Relaxed crystal structures

HgGaAlO4 (Imma), relaxed in r2SCAN:
{"group": "Imma", "cell": {"a": 5.959, "b": 6.155, "c": 8.58}, "sites": [["Hg", "4e", 0, 0.25, 0.6354], ["Ga", "4a", 0, 0, 0], ["Al", "4c", 0.25, 0.25, 0.25], ["O", "8h", 0, 0.0492, 0.2336], ["O", "8i", 0.2146, 0.25, 0.0255]]}

CdInAlO4 (Imma), relaxed in r2SCAN:
{"group": "Imma", "cell": {"a": 6.003, "b": 6.358, "c": 8.866}, "sites": [["Cd", "4e", 0, 0.25, 0.6312], ["In", "4a", 0, 0, 0], ["Al", "4c", 0.25, 0.25, 0.25], ["O", "8h", 0, 0.0478, 0.2445], ["O", "8i", 0.2354, 0.25, 0.0337]]}

ZnInAlO4 (Imma), relaxed in r2SCAN:
{"group": "Imma", "cell": {"a": 5.903, "b": 6.12, "c": 8.571}, "sites": [["Zn", "4e", 0, 0.25, 0.6231], ["In", "4a", 0, 0, 0], ["Al", "4c", 0.25, 0.25, 0.25], ["O", "8h", 0, 0.0349, 0.2505], ["O", "8i", 0.2471, 0.25, 0.027]]}

HgInAlO4 (Imma), relaxed in r2SCAN:
{"group": "Imma", "cell": {"a": 5.993, "b": 6.462, "c": 8.905}, "sites": [["Hg", "4e", 0, 0.25, 0.6425], ["In", "4a", 0, 0, 0], ["Al", "4c", 0.25, 0.25, 0.25], ["O", "8h", 0, 0.0542, 0.2437], ["O", "8i", 0.2325, 0.25, 0.0345]]}

HgInGaO4 (Imma), relaxed in r2SCAN:
{"group": "Imma", "cell": {"a": 6.509, "b": 6.171, "c": 8.98}, "sites": [["Hg", "4e", 0, 0.25, 0.613], ["Ga", "4a", 0, 0, 0], ["In", "4c", 0.25, 0.25, 0.25], ["O", "8h", 0, 0.0223, 0.2215], ["O", "8i", 0.2028, 0.25, 0.0084]]}
